Relaxed point defects in BeMg3Li2In2Te8 (C2)

Each is one defect in a periodic cell, named by the atoms that it adds and removes. Nearby atoms may have rearranged, and its site needn't be the most stable one. Unless it was free, the lattice is the bulk crystal's, which may come from another functional.

Li in place of one Te atom (Be3In6Li7Mg9Te23, charge +2, atomic moments summing to 0.5 μB), relaxed in r2SCAN+rVV10:
48
Lattice="4.4849 -6.2417 8.9848 -4.4849 -6.2417 -8.9848 8.9671 0 -8.96" pbc="T T T"
Mg 4.61 -5.274 -11.787
Li 6.917 -3.226 -11.263
In 6.745 -9.37 -11.127
Te 4.376 -7.914 -10.955
Te 6.43 -5.045 -9.196
Mg 0.038 -6.368 -9.009
Te 2.419 -4.914 -8.991
Te 6.933 -11.154 -8.883
Be 4.408 -6.488 -8.942
In 2.16 -9.486 -6.862
Te 4.38 -7.769 -6.872
In 6.891 -3.258 -6.931
Li 2.302 -3.188 -6.859
Te -0.155 -7.936 -6.775
Te 8.863 -7.922 -6.78
Te 4.559 -1.69 -6.779
Li 6.52 -9.386 -6.722
Li 8.907 -11.024 -6.428
Te -2.278 -4.754 -4.633
Te 6.699 -4.798 -4.55
Te 2.148 -4.624 -4.559
Mg 4.553 -0.104 -4.553
Te 2.329 -10.954 -4.494
Mg 8.922 -6.376 -4.467
Mg -0.002 -6.343 -4.541
Mg 4.369 -6.277 -4.49
Te 6.826 -10.971 -4.44
Te 11.144 -4.73 -4.434
Te 9.066 -8.024 -2.254
Te 0.127 -7.941 -2.308
Li 6.702 -3.324 -2.302
Te 4.613 -1.643 -2.282
Li 2.296 -9.533 -2.19
In 2.328 -3.172 -2.191
In 6.584 -9.314 -2.144
Te 0.022 -1.502 -2.101
Te 4.342 -7.712 -2.031
Be 0.035 -12.159 -0.585
Mg -0.037 -6.331 -0.107
Te 6.55 -4.934 -0.109
Te 2.096 -11.154 0.042
Mg 8.967 -6.382 -0.027
Be 4.46 -6.259 -0.024
Te 2.368 -4.883 0.033
Te 4.619 -7.675 2.002
In 2.352 -9.206 2.143
Li 2.189 -3.305 2.234
Mg 4.515 -6.245 4.452

Mg in place of one Te atom (Be3In6Li6Mg10Te23, charge +2), relaxed in r2SCAN+rVV10:
48
Lattice="4.4849 -6.2417 8.9848 -4.4849 -6.2417 -8.9848 8.9671 0 -8.96" pbc="T T T"
Mg 4.464 -6.245 -13.38
Mg 0 -6.189 -13.279
Te 6.695 -4.555 -13.346
In 6.735 -9.332 -11.057
Li 6.771 -3.041 -11.085
Te 4.427 -7.707 -10.943
Te 6.5 -4.874 -9.051
Te 6.976 -11.113 -8.891
Be 4.479 -6.292 -8.895
Mg -0.033 -6.217 -8.904
Te 2.461 -4.846 -8.547
Te 4.432 -7.861 -6.95
In 6.784 -3.161 -6.895
Li 6.718 -9.395 -6.834
Te 8.984 -1.463 -6.847
In 2.144 -9.503 -6.733
Te -0.096 -7.869 -6.716
Te 8.808 -7.715 -6.645
Te 4.451 -1.551 -6.618
Mg 3.371 -3.82 -5.321
Te 6.339 -4.642 -4.472
Te 11.071 -4.544 -4.458
Te 2.169 -10.957 -4.391
Te 6.707 -10.784 -4.423
Mg 5.25 -7.2 -4.429
Mg -0.356 -6.465 -4.437
Mg 8.841 -6.128 -4.383
In 2.305 -3.297 -2.684
Te 0.126 -7.83 -2.158
Li 2.257 -9.484 -2.133
Te 8.981 -7.784 -2.149
Li 6.73 -3.182 -2.101
Te 4.579 -1.573 -2.131
Te 0.066 -1.547 -2.015
In 6.818 -9.541 -1.946
Te 4.489 -7.893 -1.86
Te 2.435 -4.779 -0.189
Te 2.014 -11.107 0.033
Mg 0.041 -6.165 0.032
Mg 9.017 -6.134 0.047
Te 6.492 -4.949 0.023
Be 0.034 -0.112 0.002
Be 4.353 -6.259 0.079
Li 6.623 -8.174 0.834
Li 2.173 -3.214 2.065
In 2.101 -9.356 2.195
Te 4.332 -7.653 2.161
Mg 4.318 -6.259 4.637

Mg in place of one Te atom (Be3In6Li6Mg10Te23, charge +4), relaxed in r2SCAN+rVV10:
48
Lattice="4.4849 -6.2417 8.9848 -4.4849 -6.2417 -8.9848 8.9671 0 -8.96" pbc="T T T"
Mg 4.682 -6.04 -13.361
Te 4.452 -7.83 -11.161
Li 6.95 -3.006 -11.215
In 6.79 -9.417 -11.076
Be 3.893 -6.796 -9.125
Mg -0.024 -6.222 -9.123
Te 2.518 -4.839 -8.977
Te 6.98 -11.103 -8.878
Te 4.458 -7.685 -6.953
In 2.122 -9.434 -6.928
Te -0.103 -7.821 -6.916
Te 9.319 -1.222 -6.862
Li 6.669 -9.372 -6.836
Te 8.847 -7.816 -6.834
Li 1.771 -3.171 -6.796
Te 4.393 -1.701 -6.847
Mg 4.282 -4.639 -6.652
In 6.978 -2.362 -6.21
Te 6.656 -4.79 -4.926
Mg 0.018 -6.265 -4.689
Te 6.758 -10.918 -4.605
Mg 9.089 -6.273 -4.593
Te 2.254 -10.796 -4.527
Te 2.319 -4.666 -4.543
Te -2.04 -4.486 -4.46
Mg 4.363 -6.525 -4.227
Te 0.022 -7.75 -2.392
Li 6.776 -3.371 -2.431
Te 4.758 -1.559 -2.384
In 6.848 -9.378 -2.309
Li 2.221 -9.333 -2.265
Te 9.14 -7.856 -2.331
In 2.414 -2.998 -2.194
Te 0.121 -1.406 -1.991
Te 4.537 -7.863 -1.882
Te 6.685 -4.875 -0.159
Te 2.12 -10.974 -0.101
Mg 0.668 -6.547 -0.105
Mg 9.082 -6.252 -0.12
Be 0.113 -12.382 -0.025
Be 4.653 -6.232 -0.003
Te 2.677 -4.752 -0.039
In 2.24 -9.303 2.141
Te 4.442 -7.538 2.086
Li 2.243 -3.224 2.166
Mg 8.905 -6.184 4.423
Te 2.239 -4.574 4.473
Mg 4.488 -6.188 4.56

Mg in place of one Te atom (Be3In6Li6Mg10Te23, charge -2), loosely relaxed in r2SCAN+rVV10:
48
Lattice="4.4849 -6.2417 8.9848 -4.4849 -6.2417 -8.9848 8.9671 0 -8.96" pbc="T T T"
Te 4.78 -7.316 -15.661
Mg 4.787 -6.02 -13.122
Te 7.148 -4.85 -12.137
In 6.771 -9.414 -11.172
Te 4.417 -7.838 -10.972
Li 6.71 -2.966 -10.341
Be 4.314 -6.366 -8.973
Mg -0.082 -6.162 -9.002
Te 2.38 -4.804 -8.962
Te 6.933 -11.082 -8.928
Mg 6.376 -5.6 -7.674
In 7.154 -2.853 -7.414
Te 8.642 -7.349 -7.327
Te 4.28 -7.745 -6.958
Li 6.681 -9.215 -6.896
Li 2.153 -2.932 -6.896
Te 4.56 -1.586 -6.888
Te -0.152 -7.833 -6.79
In 2.095 -9.532 -6.724
Mg 8.856 -6.233 -4.781
Te 6.68 -4.533 -4.806
Te 6.883 -10.777 -4.558
Mg 4.444 -6.176 -4.563
Te 11.158 -4.686 -4.559
Te 2.21 -4.527 -4.621
Mg 4.677 -0.032 -4.646
Mg 0.086 -6.341 -4.477
Te 2.279 -11.158 -4.442
Te 0.304 -8.202 -2.454
Te 9.057 -7.732 -2.387
Li 6.71 -3.275 -2.302
Te 4.64 -1.509 -2.288
Li 2.535 -9.636 -2.229
In 6.762 -9.313 -2.177
In 2.294 -3.008 -2.24
Te 4.458 -7.68 -2.143
Te 0.019 -1.368 -1.897
Mg -0.203 -5.985 -0.9
Mg 8.917 -6.171 -0.073
Te 6.416 -4.884 -0.089
Te 2.307 -4.831 -0.127
Be 4.371 -6.315 -0.014
Be 0.222 -12.33 0.097
Te 2.134 -10.866 0.089
Te 4.274 -7.729 2.008
Li 2.104 -3.146 2.105
In 1.791 -9.437 2.756
Mg 4.414 -6.392 4.463

Mg in place of one Te atom (Be3In6Li6Mg10Te23, charge +3, atomic moments summing to 0.6 μB), relaxed in r2SCAN+rVV10:
48
Lattice="4.4849 -6.2417 8.9848 -4.4849 -6.2417 -8.9848 8.9671 0 -8.96" pbc="T T T"
Mg 4.733 -6.063 -13.526
Te 4.473 -7.797 -11.205
Li 6.952 -2.97 -11.197
In 6.773 -9.434 -11.087
Be 3.908 -6.799 -9.148
Mg -0.038 -6.221 -9.122
Be -4.352 -6.184 -8.991
Te 2.515 -4.861 -8.958
Te 6.98 -11.135 -8.908
In 2.141 -9.412 -6.952
Te 4.48 -7.697 -6.987
Li 6.671 -9.412 -6.853
Te -0.119 -7.839 -6.928
Te 4.369 -1.733 -6.873
Te 9.246 -1.315 -6.932
Te 8.845 -7.831 -6.84
Li 1.88 -3.083 -6.779
Mg 4.415 -4.575 -6.648
In 6.91 -1.999 -5.495
Te 6.634 -4.862 -4.885
Mg 0.014 -6.254 -4.714
Te 6.744 -10.948 -4.596
Mg 9.032 -6.276 -4.59
Te 2.351 -4.71 -4.57
Te 2.246 -10.768 -4.535
Te 11.183 -4.601 -4.499
Te -2.027 -4.45 -4.464
Mg 4.461 -6.519 -4.212
Li 6.778 -3.366 -2.458
Te -0.004 -7.737 -2.401
Te 4.729 -1.55 -2.396
In 6.842 -9.422 -2.289
Li 2.206 -9.309 -2.273
Te 9.118 -7.872 -2.337
In 2.411 -3.039 -2.236
Te 0.149 -1.401 -2.032
Te 4.53 -7.894 -1.874
Te 6.694 -4.869 -0.172
Te 2.112 -10.967 -0.136
Mg 0.647 -6.537 -0.105
Mg 9.077 -6.303 -0.093
Te 2.678 -4.762 -0.053
Be 4.664 -6.239 -0.016
In 2.247 -9.31 2.109
Te 4.441 -7.546 2.07
Li 2.193 -3.222 2.155
Mg 8.851 -6.223 4.349
Mg 4.487 -6.178 4.531

Mg in place of one Te atom (Be3In6Li6Mg10Te23, charge -1, atomic moments summing to 0.4 μB), relaxed in r2SCAN+rVV10:
48
Lattice="4.4849 -6.2417 8.9848 -4.4849 -6.2417 -8.9848 8.9671 0 -8.96" pbc="T T T"
Mg 4.755 -6.071 -13.168
Te 7.095 -4.867 -12.168
In 6.81 -9.435 -11.167
Te 4.433 -7.87 -10.983
Li 6.778 -2.861 -10.494
Be 4.188 -6.511 -8.976
Mg -0.043 -6.14 -9.019
Te 6.954 -11.09 -8.927
Be -4.259 -6.111 -8.901
Te 2.449 -4.793 -8.938
Mg 6.394 -5.714 -7.478
In 7.036 -2.898 -7.461
Te 8.635 -7.348 -7.347
Li 6.722 -9.258 -6.891
Te 4.3 -7.8 -6.896
Li 2.144 -2.921 -6.866
Te 4.527 -1.556 -6.882
In 2.015 -9.529 -6.787
Te -0.158 -7.804 -6.802
Te 9.174 -1.15 -6.727
Mg 8.873 -6.219 -4.791
Te 6.645 -4.559 -4.805
Mg 4.677 -12.467 -4.659
Te 6.901 -10.771 -4.557
Te 2.216 -4.529 -4.611
Te 2.299 -11.05 -4.488
Mg 0.093 -6.333 -4.463
Mg 4.41 -6.207 -4.472
Te 0.312 -8.173 -2.427
Te 9.07 -7.69 -2.394
Li 6.694 -3.257 -2.314
Te 4.653 -1.473 -2.313
Li 2.525 -9.626 -2.182
In 6.808 -9.311 -2.182
In 2.328 -3.006 -2.237
Te 4.479 -7.713 -2.082
Te 0.07 -1.339 -1.942
Mg -0.205 -5.937 -0.903
Mg 8.933 -6.147 -0.072
Te 6.416 -4.871 -0.107
Te 2.314 -4.819 -0.124
Be 4.368 -6.314 0.014
Te 2.145 -10.892 0.127
Te 4.275 -7.721 2.028
Li 2.099 -3.14 2.09
In 1.797 -9.443 2.78
Mg 4.44 -6.34 4.444
Te 2.196 -4.661 4.388

Be in place of one Te atom (Be4In6Li6Mg9Te23, charge +2), relaxed in r2SCAN+rVV10:
48
Lattice="4.4849 -6.2417 8.9848 -4.4849 -6.2417 -8.9848 8.9671 0 -8.96" pbc="T T T"
Mg 4.346 -6.259 -13.603
Te 6.639 -4.661 -13.557
Li 6.871 -3.077 -11.406
Te 4.427 -7.674 -11.112
In 6.768 -9.289 -11.019
Be 3.893 -6.5 -9.123
Mg -0.092 -6.199 -9.08
Te 2.3 -4.747 -8.988
Be 8.94 -0.013 -8.957
Te 6.891 -11.073 -8.886
Mg 8.899 -5.783 -8.795
In 7.008 -3.542 -7.447
Te 4.625 -7.421 -7
Te 8.996 -1.483 -6.994
Li 6.706 -9.28 -6.88
In 2.143 -9.531 -6.824
Te 0.091 -7.707 -6.752
Li 2.219 -3.041 -6.83
Te 4.678 -1.913 -6.84
Te 8.876 -7.596 -6.679
Be 6.833 -6.204 -6.538
Mg 4.591 -0.169 -4.678
Te 6.652 -10.798 -4.645
Te 6.789 -4.731 -4.623
Te 2.159 -4.503 -4.528
Te 2.387 -10.896 -4.445
Mg -0.013 -6.183 -4.448
Mg 4.356 -6.133 -4.401
Mg 9.15 -6.188 -4.273
In 6.685 -9.351 -2.281
Te 4.628 -1.572 -2.299
Li 2.134 -9.18 -2.237
Te 9.089 -7.939 -2.18
Li 6.78 -3.188 -2.196
In 2.297 -3.05 -2.153
Te 0.004 -1.414 -2.06
Te 4.436 -7.658 -2.046
Te -0.063 -7.5 -2.027
Te 1.972 -11.005 -0.178
Te 6.611 -4.922 -0.081
Be 4.466 -6.236 -0.011
Mg 9.03 -6.369 0.084
Te 2.5 -4.711 0.089
Te 4.458 -7.617 2.049
In 2.328 -9.412 2.055
Li 2.311 -2.972 2.2
Mg 4.501 -6.167 4.515
Te 2.31 -4.454 4.509

Be in place of one Te atom (Be4In6Li6Mg9Te23, charge +4), relaxed in r2SCAN+rVV10:
48
Lattice="4.4849 -6.2417 8.9848 -4.4849 -6.2417 -8.9848 8.9671 0 -8.96" pbc="T T T"
Mg 0.124 -6.219 -13.32
Mg 4.705 -5.753 -12.633
In 6.873 -9.145 -11.039
Li 6.877 -3.105 -10.971
Te 4.446 -7.837 -10.872
Te 6.523 -4.976 -9.052
Te 6.997 -11.215 -9.025
Be 4.488 -6.402 -8.867
Mg 0.093 -6.313 -8.777
Te 2.52 -4.889 -8.725
Te 8.778 -7.954 -6.757
Te 4.506 -7.775 -6.836
Li 6.579 -9.517 -6.706
In 2.213 -9.383 -6.733
In 6.094 -3.621 -6.737
Li 2.243 -3.013 -6.723
Te 4.503 -1.452 -6.67
Te -0.144 -7.911 -6.579
Mg 8.862 -6.372 -4.562
Mg 0.14 -6.226 -4.452
Te 2.368 -4.609 -4.52
Te 2.396 -10.845 -4.38
Te 6.844 -10.84 -4.353
Mg 4.509 -6.389 -4.378
Te 6.741 -4.669 -4.325
Te -1.981 -4.48 -4.329
Te 11.238 -4.891 -4.122
Te 0.271 -7.814 -2.206
Te 9.134 -7.818 -2.206
Li 2.435 -9.438 -2.082
Be 11.246 -6.408 -2.118
In 2.483 -3.282 -2.116
Li 6.687 -3.14 -2.103
Te 4.576 -1.524 -2.105
Te 0.075 -1.403 -2.026
In 6.643 -9.472 -1.932
Te 4.528 -7.693 -1.901
Be 0.251 -12.093 -0.48
Mg 8.831 -6.234 0.013
Te 6.495 -4.803 0.015
Te 2.24 -11.046 0.101
Mg 0.047 -6.291 0.052
Be 4.496 -6.243 0.103
Te 2.418 -4.866 0.151
Te 4.504 -7.691 2.081
In 2.218 -9.286 2.279
Li 2.358 -3.429 2.413
Mg 4.732 -6.266 4.436

Be in place of one Te atom (Be4In6Li6Mg9Te23, charge -2), loosely relaxed in r2SCAN+rVV10:
48
Lattice="4.4849 -6.2417 8.9848 -4.4849 -6.2417 -8.9848 8.9671 0 -8.96" pbc="T T T"
Be 4.511 -6.27 -17.872
Mg 4.517 -6.241 -13.451
Te 6.751 -4.55 -13.28
In 6.768 -9.335 -11.129
Te 4.45 -7.736 -11.042
Li 6.945 -3.454 -10.681
Mg 8.748 -5.912 -9.303
Be 4.521 -6.222 -9.017
Te 6.921 -11.069 -8.911
Mg -0.017 -6.216 -8.932
Te 2.403 -4.838 -8.913
Be 6.384 -5.212 -8.723
In 6.651 -3.309 -7.227
Te 4.496 -7.619 -6.989
Te 8.868 -7.61 -6.902
Te 8.944 -1.428 -6.87
Li 6.718 -9.269 -6.824
Li 2.228 -3.07 -6.801
In 2.298 -9.374 -6.72
Te -0.083 -7.856 -6.728
Te 4.424 -1.513 -6.674
Mg 4.531 -12.437 -4.468
Te 6.757 -10.782 -4.517
Mg 8.939 -6.291 -4.458
Mg -0.016 -6.231 -4.502
Mg 4.561 -6.176 -4.529
Te 11.197 -4.661 -4.476
Te 2.241 -4.6 -4.511
Te 6.794 -4.584 -4.525
Te 2.229 -10.931 -4.362
Te 0.17 -7.875 -2.302
Te 9.194 -7.903 -2.158
Li 6.782 -3.202 -2.202
Te 4.621 -1.541 -2.209
Li 2.376 -9.4 -2.133
In 6.8 -9.346 -2.107
Te 4.526 -7.668 -2.07
In 2.327 -3.102 -2.129
Te 0 -1.497 -1.978
Te 2.048 -11.059 0.008
Be 4.49 -6.259 0.006
Te 2.438 -4.863 0.028
Te 6.528 -4.827 -0.002
Mg 8.954 -6.232 0.054
Te 4.452 -7.709 2.049
In 2.101 -9.31 2.231
Li 2.135 -3.137 2.176
Mg 4.466 -6.314 4.53

Be in place of one Te atom (Be4In6Li6Mg9Te23, charge -4), loosely relaxed in r2SCAN+rVV10:
48
Lattice="4.4849 -6.2417 8.9848 -4.4849 -6.2417 -8.9848 8.9671 0 -8.96" pbc="T T T"
Mg 4.437 -6.218 -13.528
Te 6.754 -4.671 -13.27
In 6.739 -9.312 -11.176
Te 4.417 -7.683 -11.123
Li 6.432 -3.777 -10.565
Be 4.588 -5.796 -9.471
Mg 8.687 -5.963 -9.075
Te 6.843 -11.062 -8.957
Te 2.338 -4.778 -9.046
Mg -0.039 -6.279 -8.873
Be 8.93 -0.057 -8.934
Be 6.404 -5.21 -8.603
Te 5.154 -6.844 -7.258
In 6.774 -3.392 -7.151
Li 6.611 -9.174 -6.899
Li 2.283 -3.051 -6.859
Te 8.992 -1.433 -6.907
Te 8.963 -7.75 -6.817
Te 0.18 -7.92 -6.717
Te 4.49 -1.516 -6.664
In 2.945 -9.368 -6.607
Te 6.64 -10.786 -4.598
Mg 4.643 -5.978 -4.626
Mg 0.007 -6.323 -4.535
Mg 8.875 -6.237 -4.485
Te 11.177 -4.655 -4.52
Te 2.199 -4.575 -4.53
Te 6.861 -4.404 -4.316
Te 2.044 -11.081 -4.231
In 6.678 -9.278 -2.224
Te 9.102 -7.893 -2.245
Te 0.132 -7.837 -2.222
Te 4.401 -7.63 -2.226
Te 4.537 -1.577 -2.182
Li 2.3 -9.454 -2.145
In 2.215 -3.116 -2.118
Li 6.746 -3.158 -1.965
Te -0.198 -1.646 -1.932
Be 4.465 -6.285 -0.085
Te 2.023 -11.114 0.001
Mg 8.86 -6.283 0.022
Te 2.399 -4.887 0.038
Te 6.471 -4.916 0.043
Te 4.45 -7.76 2.001
Li 2.314 -3.049 2.152
In 2.17 -9.429 2.273
Mg 8.854 -6.206 4.543
Mg 4.369 -6.442 4.566

Be in place of one Te atom (Be4In6Li6Mg9Te23, charge +3, atomic moments summing to 0.5 μB), relaxed in r2SCAN+rVV10:
48
Lattice="4.4849 -6.2417 8.9848 -4.4849 -6.2417 -8.9848 8.9671 0 -8.96" pbc="T T T"
Mg 4.354 -6.204 -13.529
Te 6.644 -4.622 -13.465
Li 6.88 -3.102 -11.245
In 6.753 -9.342 -11.071
Te 4.447 -7.685 -11.088
Be 3.902 -6.53 -9.093
Mg -0.042 -6.185 -9.108
Te 2.358 -4.739 -8.969
Te 6.922 -11.084 -8.929
In 6.848 -3.079 -7.259
Te 9.077 -1.374 -6.965
Li 6.642 -9.371 -6.932
Te 4.511 -7.537 -6.938
In 2.084 -9.545 -6.814
Te 0.048 -7.71 -6.807
Li 2.137 -3.031 -6.844
Te 4.47 -1.692 -6.772
Te 8.823 -7.657 -6.725
Be 6.699 -6.638 -6.252
Te 6.715 -4.783 -4.771
Te 6.672 -10.744 -4.626
Te 2.132 -4.466 -4.552
Mg -0.025 -6.152 -4.546
Te 2.288 -10.873 -4.43
Mg 4.244 -6.155 -4.368
Mg 9.145 -6.184 -4.326
Li 2.221 -9.219 -2.25
Te 4.671 -1.551 -2.329
In 6.734 -9.325 -2.249
Te 9.112 -7.885 -2.193
Te -0.012 -7.649 -2.247
Li 6.793 -3.2 -2.235
In 2.315 -2.995 -2.204
Te 4.468 -7.662 -2.029
Te 0.014 -1.412 -2.026
Te 2.019 -10.99 -0.169
Te 6.617 -4.88 -0.1
Be 0.02 -12.45 -0.019
Mg 9.019 -6.289 0.044
Mg 0.449 -6.224 -0.027
Be 4.524 -6.216 -0.026
Te 2.618 -4.636 0.053
Te 4.422 -7.594 2.049
In 2.37 -9.475 2.11
Li 2.29 -2.986 2.193
Mg 9.025 -6.246 4.393
Mg 4.457 -6.2 4.534
Te 2.281 -4.47 4.455

Be in place of one Te atom (Be4In6Li6Mg9Te23, charge +1, atomic moments summing to 0.5 μB), relaxed in r2SCAN+rVV10:
48
Lattice="4.4849 -6.2417 8.9848 -4.4849 -6.2417 -8.9848 8.9671 0 -8.96" pbc="T T T"
Mg 4.373 -6.228 -13.591
Te 6.647 -4.603 -13.495
Li 6.852 -3.132 -11.244
Te 4.415 -7.68 -11.123
In 6.76 -9.303 -11.035
Be 3.926 -6.481 -9.135
Mg -0.125 -6.247 -8.998
Te 2.279 -4.772 -8.986
Be 8.953 -12.475 -8.946
Te 6.863 -11.089 -8.902
Mg 8.844 -5.781 -8.831
In 7.043 -3.45 -7.531
Te 4.801 -7.311 -7.051
Te 9.051 -1.439 -6.976
Li 6.733 -9.29 -6.881
In 2.358 -9.438 -6.8
Li 2.25 -3.046 -6.83
Te 4.687 -1.868 -6.841
Te 0.036 -7.792 -6.729
Te 8.891 -7.595 -6.698
Be 6.898 -6.076 -6.569
Te 6.634 -10.822 -4.643
Te 6.846 -4.63 -4.638
Mg 4.526 -0.159 -4.632
Mg -0.042 -6.199 -4.511
Mg 4.432 -6.092 -4.451
Te 2.166 -4.53 -4.534
Te 2.309 -10.967 -4.408
Mg 9.12 -6.208 -4.274
In 6.653 -9.369 -2.279
Li 2.121 -9.225 -2.265
Te 4.623 -1.584 -2.261
Te 9.063 -7.958 -2.175
Li 6.767 -3.214 -2.152
In 2.29 -3.071 -2.155
Te 4.409 -7.674 -2.116
Te -0.08 -7.506 -2.059
Te -0.013 -1.444 -2.025
Te 1.974 -10.977 -0.15
Be 4.46 -6.265 -0.058
Te 6.538 -4.94 -0.082
Mg 8.941 -6.342 0.066
Te 2.464 -4.76 0.066
Te 4.481 -7.633 2.023
In 2.317 -9.379 2.092
Li 2.29 -3.033 2.189
Mg 4.485 -6.219 4.517
Te 2.295 -4.501 4.511

Be in place of one Te atom (Be4In6Li6Mg9Te23, charge -1, atomic moments summing to 0.4 μB), loosely relaxed in r2SCAN+rVV10:
48
Lattice="4.4849 -6.2417 8.9848 -4.4849 -6.2417 -8.9848 8.9671 0 -8.96" pbc="T T T"
Mg 4.506 -6.223 -13.43
Te 6.738 -4.533 -13.335
In 6.753 -9.356 -11.136
Te 4.432 -7.775 -11.063
Li 6.86 -3.345 -10.773
Be 4.56 -6.312 -9.056
Mg 0.011 -6.195 -8.953
Mg 8.804 -6.068 -9.049
Te 6.933 -11.073 -8.922
Be -4.434 -6.237 -8.94
Te 2.461 -4.865 -8.922
Be 6.304 -5.14 -8.604
In 6.818 -3.188 -7.221
Te 4.471 -7.695 -6.981
Te 9.029 -1.377 -6.878
In 2.225 -9.375 -6.775
Li 6.676 -9.343 -6.805
Te 8.853 -7.718 -6.769
Li 2.27 -3.097 -6.819
Te -0.104 -7.825 -6.732
Te 4.487 -1.556 -6.686
Te 6.78 -4.598 -4.61
Mg 4.517 -12.451 -4.478
Te 6.742 -10.807 -4.491
Mg -0.015 -6.191 -4.515
Mg 4.546 -6.21 -4.543
Te 2.253 -4.602 -4.517
Te 2.235 -10.888 -4.404
Mg 8.953 -6.264 -4.408
Te 0.078 -7.774 -2.256
Li 6.745 -3.227 -2.255
Li 2.308 -9.321 -2.165
Te 4.603 -1.548 -2.212
In 6.781 -9.358 -2.099
Te 9.151 -7.88 -2.14
Te 4.517 -7.669 -2.069
In 2.314 -3.117 -2.136
Te 0.002 -1.495 -1.975
Te 2.071 -11.02 -0.033
Be 4.477 -6.27 0.005
Te 6.512 -4.841 -0.028
Mg 8.959 -6.226 0.075
Te 2.41 -4.864 0.051
Te 4.492 -7.709 2.049
In 2.169 -9.306 2.19
Li 2.163 -3.14 2.184
Mg 4.486 -6.306 4.533
Te 2.249 -4.66 4.47

Be in place of one Te atom (Be4In6Li6Mg9Te23, charge -3, atomic moments summing to 0.4 μB), loosely relaxed in r2SCAN+rVV10:
48
Lattice="4.4849 -6.2417 8.9848 -4.4849 -6.2417 -8.9848 8.9671 0 -8.96" pbc="T T T"
Mg 4.419 -6.183 -13.532
Te 6.726 -4.62 -13.342
In 6.727 -9.343 -11.192
Te 4.41 -7.695 -11.142
Li 6.46 -3.749 -10.62
Be 4.615 -5.883 -9.491
Te 2.385 -4.765 -9.103
Te 6.827 -11.066 -8.956
Mg 8.7 -6.015 -9.026
Mg -0.006 -6.265 -8.879
Be 8.917 -0.051 -8.945
Be 6.35 -5.127 -8.516
Te 5.121 -6.776 -7.222
In 6.903 -3.375 -7.004
Li 6.499 -9.186 -6.909
Li 2.298 -3.078 -6.883
Te 9.043 -1.409 -6.9
Te 8.882 -7.783 -6.778
Te 0.267 -7.905 -6.723
Te 4.565 -1.607 -6.698
In 2.986 -9.439 -6.622
Te 6.612 -10.789 -4.624
Mg -0.01 -6.28 -4.572
Mg 4.624 -5.935 -4.568
Mg 8.92 -6.246 -4.456
Te 2.189 -4.543 -4.524
Te 2.077 -11.107 -4.248
Te 6.892 -4.422 -4.246
In 6.652 -9.268 -2.27
Li 2.249 -9.427 -2.175
Te 9.098 -7.922 -2.239
Te 0.065 -7.776 -2.227
Te 4.375 -7.631 -2.226
Te 4.542 -1.59 -2.169
In 2.204 -3.097 -2.113
Li 6.733 -3.166 -1.901
Te -0.213 -1.644 -1.93
Be 4.418 -6.306 -0.076
Te 2.019 -11.107 -0.025
Mg 8.856 -6.308 0.019
Te 6.443 -4.968 0.07
Te 2.354 -4.868 0.055
Te 4.452 -7.766 1.993
In 2.163 -9.389 2.201
Li 2.385 -3.012 2.154
Te 2.232 -4.653 4.408
Mg 8.878 -6.268 4.526
Mg 4.38 -6.447 4.565

Be in place of one In atom (Be4In5Li6Mg9Te24, charge -1), relaxed in r2SCAN+rVV10:
48
Lattice="4.4849 -6.2417 8.9848 -4.4849 -6.2417 -8.9848 8.9671 0 -8.96" pbc="T T T"
Mg 4.583 -6.128 -13.48
Li 6.814 -3.162 -11.231
In 6.777 -9.353 -11.135
Te 4.499 -7.67 -11.052
Be 4.487 -6.268 -8.98
Te 6.559 -4.86 -9.025
Te 6.914 -11.056 -8.911
Mg 8.976 -6.32 -8.906
Mg -0.087 -6.129 -8.946
Te 2.435 -4.844 -8.912
Te 4.489 -7.715 -6.937
Te 8.98 -1.421 -6.908
In 2.199 -9.381 -6.806
Li 6.771 -9.31 -6.782
Li 2.095 -3.097 -6.799
In 6.715 -3.11 -6.824
Te 9.117 -7.978 -6.74
Te -0.084 -7.791 -6.735
Te 4.382 -1.582 -6.727
Te -2.219 -4.411 -4.712
Mg 8.999 -6.319 -4.564
Mg 4.479 -12.47 -4.473
Te 2.197 -10.914 -4.457
Te 6.715 -10.851 -4.503
Mg 4.49 -6.256 -4.484
Mg -0.075 -6.11 -4.53
Te 6.772 -4.65 -4.472
Te 2.257 -4.597 -4.497
Te 0.084 -7.758 -2.307
Te 9.069 -7.803 -2.218
Li 6.783 -3.148 -2.156
Te 4.583 -1.531 -2.188
Li 2.251 -9.422 -2.124
In 6.765 -9.362 -2.133
In 2.285 -3.107 -2.119
Te 4.468 -7.726 -2.048
Te 0.03 -1.414 -2.012
Be 0.071 -12.412 0.029
Mg 8.962 -6.21 0.022
Te 6.483 -4.889 -0.014
Be 4.42 -6.365 0.069
Te 2.415 -4.857 0.071
Te 2.041 -10.9 0.17
Te 4.247 -7.887 2.023
Be 2.182 -9.361 2.142
Li 2.19 -3.128 2.19
Mg 4.445 -6.375 4.401
Te 2.241 -4.642 4.464
